Relaxed structures: Fm-3m Ir(100) on I-43m Li3NbO4(100)

9 cells of Ir(100) on 1 of Li3NbO4(100), with [01-1] along [001]; the film is strained by +2.8% and +2.8% in the plane and −2.0% along its normal. The learned potential PET-MAD placed the film on the substrate, for up to three pairs of terminations. DFT then relaxed up to 6 Å on each side of the interface, with the rest of the substrate held and the rest of the film rigid, and the same atoms of each slab alone.

The interface (Ir63Li60Nb20O80), relaxed in r2SCAN+rVV10:
223
Lattice="8.3594 0 0 0 8.3594 0 0 0 46.08" pbc="T T F"
O 3.274 3.271 6.734
O 5.087 5.08 6.723
Li 3.192 0.909 6.821
Li 7.304 1.058 6.844
O 5.178 1.194 6.788
Li 0.918 3.193 6.824
O 7.164 3.179 6.789
O 1.199 5.178 6.791
Li 7.44 5.166 6.819
O 3.184 7.162 6.786
Li 1.058 7.301 6.848
Li 5.168 7.451 6.819
O 1.038 1.033 6.973
O 7.321 7.318 6.971
Nb 5.292 3.066 7.063
Nb 3.071 5.291 7.064
Nb 1.186 1.184 8.816
Nb 7.175 7.173 8.814
O 5.226 3.132 8.912
O 3.135 5.228 8.912
O 3.052 1.031 8.975
Li 5.063 0.999 8.995
O 7.407 0.953 9.042
O 1.033 3.051 8.973
Li 7.359 3.295 8.993
Li 1 5.065 8.992
O 7.325 5.308 8.974
O 5.309 7.326 8.974
O 0.954 7.404 9.041
Li 3.296 7.358 8.996
Li 3.157 3.155 9.162
Li 5.204 5.2 9.166
Li 5.197 3.16 10.927
Li 3.16 5.199 10.927
O 0.947 0.946 10.962
Li 3.287 1 11.013
O 5.316 1.031 11.039
O 7.328 3.043 11.038
Li 1.003 3.285 11.011
Li 7.357 5.072 11.014
O 1.031 5.316 11.04
O 3.044 7.327 11.04
Li 5.074 7.355 11.012
O 7.413 7.413 10.964
O 3.149 3.149 11.141
O 5.21 5.21 11.141
Nb 7.181 1.179 11.182
Nb 1.179 7.181 11.182
O 7.329 1.031 13.046
Nb 3.001 3.001 13.004
Nb 5.358 5.358 13.004
O 1.031 7.329 13.046
Li 5.191 0.886 13.172
O 3.149 1.137 13.152
O 1.137 3.149 13.152
O 5.133 3.227 13.23
Li 7.473 3.169 13.172
O 3.227 5.133 13.23
Li 0.886 5.191 13.172
O 7.222 5.21 13.152
O 5.21 7.222 13.152
Li 3.169 7.473 13.172
Li 1.011 1.011 13.297
Li 7.349 7.349 13.297
Li 7.349 1.011 15.069
O 3.227 3.227 15.136
O 5.133 5.133 15.136
Li 1.011 7.349 15.069
Li 3.169 0.886 15.194
O 5.21 1.137 15.214
O 7.222 3.149 15.214
Li 0.886 3.169 15.194
O 1.137 5.21 15.214
Li 7.473 5.191 15.194
O 3.149 7.222 15.214
Li 5.191 7.473 15.194
O 1.031 1.031 15.32
O 7.329 7.329 15.32
Nb 5.358 3.001 15.362
Nb 3.001 5.358 15.362
Nb 1.179 1.179 17.184
O 5.21 3.149 17.226
O 3.149 5.21 17.226
Nb 7.181 7.181 17.184
O 3.042 1.031 17.332
O 1.031 3.042 17.332
O 7.329 5.317 17.332
O 5.317 7.329 17.332
Li 5.066 1.011 17.352
O 7.406 0.953 17.41
Li 7.349 3.293 17.352
Li 1.011 5.066 17.352
Li 3.293 7.349 17.352
O 0.953 7.406 17.41
Li 3.169 3.169 17.477
Li 5.191 5.191 17.477
Li 5.191 3.169 19.249
Li 3.169 5.191 19.249
O 0.953 0.953 19.316
O 7.406 7.406 19.316
Li 3.293 1.011 19.374
O 5.317 1.031 19.394
O 7.329 3.042 19.394
Li 1.011 3.293 19.374
Li 7.349 5.066 19.374
O 1.031 5.317 19.394
O 3.042 7.329 19.394
Li 5.066 7.349 19.374
Nb 7.181 1.179 19.542
O 3.149 3.149 19.5
O 5.21 5.21 19.5
Nb 1.179 7.181 19.542
O 7.326 1.002 21.405
Nb 2.991 2.991 21.364
Nb 5.351 5.351 21.367
O 1.002 7.326 21.405
Li 5.19 0.867 21.536
O 3.142 1.128 21.515
O 1.128 3.142 21.515
Li 7.47 3.177 21.538
Li 0.867 5.19 21.535
O 7.223 5.232 21.513
O 5.232 7.223 21.513
Li 7.325 7.325 21.503
Li 3.177 7.471 21.538
O 5.14 3.228 21.561
O 3.228 5.139 21.561
Li 0.997 0.997 21.698
Li 7.338 0.946 23.439
O 3.239 3.239 23.443
Li 0.947 7.338 23.439
O 5.157 5.157 23.496
Li 3.145 0.849 23.567
O 5.259 1.097 23.576
Li 0.849 3.145 23.567
O 7.222 3.165 23.565
Li 7.432 5.241 23.562
O 1.097 5.258 23.575
O 3.165 7.222 23.565
Li 5.241 7.431 23.562
Nb 5.36 2.974 23.687
Nb 2.973 5.36 23.687
O 0.941 0.941 23.753
O 7.305 7.304 24.02
O 3.061 1.027 25.525
O 1.026 3.061 25.525
O 5.202 3.151 25.515
O 3.15 5.202 25.515
Nb 1.216 1.216 25.624
Li 5.028 1.046 25.735
Li 7.327 3.201 25.713
Li 1.046 5.028 25.736
Li 3.199 7.327 25.713
Li 5.149 5.151 25.759
Li 3.215 3.215 25.893
Nb 7.231 7.23 25.92
O 7.448 1.015 26.099
O 7.348 5.277 26.072
O 5.278 7.347 26.071
O 1.017 7.447 26.099
Ir 7.389 1.73 28.16
Ir 7.383 4.66 28.165
Ir 1.734 7.386 28.16
Ir 4.664 7.38 28.165
Ir 4.583 1.827 28.338
Ir 1.831 4.579 28.338
Ir 1.822 1.818 28.35
Ir 4.585 4.58 28.353
Ir 7.392 7.388 28.495
Ir 3.212 0.362 30.012
Ir 0.367 3.208 30.012
Ir 6.05 3.197 30.013
Ir 3.201 6.046 30.012
Ir 0.458 0.454 30.108
Ir 5.954 0.452 30.096
Ir 3.215 3.211 30.116
Ir 0.457 5.95 30.096
Ir 5.962 5.958 30.095
Ir 7.387 7.383 31.94
Ir 1.825 1.821 31.963
Ir 4.595 1.819 31.964
Ir 7.389 1.804 31.957
Ir 1.823 4.59 31.964
Ir 4.598 4.594 31.967
Ir 7.387 4.603 31.957
Ir 1.808 7.384 31.957
Ir 4.607 7.383 31.957
Ir 0.423 0.419 33.848
Ir 3.21 0.419 33.848
Ir 5.996 0.419 33.848
Ir 0.423 3.206 33.848
Ir 3.21 3.206 33.848
Ir 5.996 3.206 33.848
Ir 0.423 5.992 33.848
Ir 3.21 5.992 33.848
Ir 5.996 5.992 33.848
Ir 1.818 1.812 35.74
Ir 4.604 1.812 35.74
Ir 7.391 1.812 35.74
Ir 1.818 4.599 35.74
Ir 4.604 4.599 35.74
Ir 7.391 4.599 35.74
Ir 1.818 7.385 35.74
Ir 4.604 7.385 35.74
Ir 7.391 7.385 35.74
Ir 0.426 0.417 37.635
Ir 3.212 0.417 37.635
Ir 5.999 0.417 37.635
Ir 0.426 3.203 37.635
Ir 3.212 3.203 37.635
Ir 5.999 3.203 37.635
Ir 0.426 5.99 37.635
Ir 3.212 5.99 37.635
Ir 5.999 5.99 37.635
Ir 1.821 1.808 39.399
Ir 4.608 1.808 39.399
Ir 7.394 1.808 39.399
Ir 1.821 4.594 39.399
Ir 4.608 4.594 39.399
Ir 7.394 4.594 39.399
Ir 1.821 7.381 39.399
Ir 4.608 7.381 39.399
Ir 7.394 7.381 39.399

The strained slab of Fm-3m Ir(100) alone (Ir63), relaxed in r2SCAN+rVV10:
63
Lattice="8.3594 0 0 0 8.3594 0 0 0 25.6" pbc="T T F"
Ir 1.832 1.827 7.254
Ir 4.618 1.827 7.254
Ir 7.405 1.827 7.254
Ir 1.832 4.612 7.254
Ir 4.618 4.612 7.254
Ir 7.405 4.612 7.254
Ir 1.833 7.399 7.255
Ir 4.617 7.399 7.254
Ir 7.405 7.4 7.255
Ir 0.439 0.433 9.018
Ir 3.225 0.433 9.019
Ir 6.011 0.433 9.018
Ir 0.438 3.22 9.019
Ir 3.225 3.22 9.019
Ir 6.012 3.219 9.019
Ir 0.438 6.006 9.018
Ir 3.225 6.006 9.019
Ir 6.011 6.006 9.018
Ir 1.832 1.827 10.908
Ir 4.618 1.826 10.908
Ir 7.405 1.826 10.908
Ir 1.832 4.613 10.908
Ir 4.619 4.613 10.908
Ir 7.405 4.613 10.908
Ir 1.832 7.399 10.908
Ir 4.618 7.399 10.908
Ir 7.405 7.399 10.908
Ir 0.438 0.433 12.8
Ir 3.225 0.433 12.8
Ir 6.011 0.433 12.8
Ir 0.438 3.22 12.8
Ir 3.225 3.22 12.8
Ir 6.011 3.22 12.8
Ir 0.438 6.006 12.8
Ir 3.225 6.006 12.8
Ir 6.011 6.006 12.8
Ir 1.832 1.827 14.693
Ir 4.619 1.827 14.693
Ir 7.405 1.827 14.693
Ir 1.832 4.613 14.693
Ir 4.619 4.613 14.693
Ir 7.405 4.613 14.693
Ir 1.832 7.399 14.693
Ir 4.619 7.399 14.693
Ir 7.405 7.399 14.693
Ir 0.44 0.431 16.587
Ir 3.227 0.431 16.587
Ir 6.013 0.431 16.587
Ir 0.44 3.217 16.587
Ir 3.227 3.217 16.587
Ir 6.013 3.217 16.587
Ir 0.44 6.004 16.587
Ir 3.227 6.004 16.587
Ir 6.013 6.004 16.587
Ir 1.836 1.822 18.351
Ir 4.622 1.822 18.351
Ir 7.409 1.822 18.351
Ir 1.836 4.609 18.351
Ir 4.622 4.609 18.351
Ir 7.409 4.609 18.351
Ir 1.836 7.395 18.351
Ir 4.622 7.395 18.351
Ir 7.409 7.395 18.351
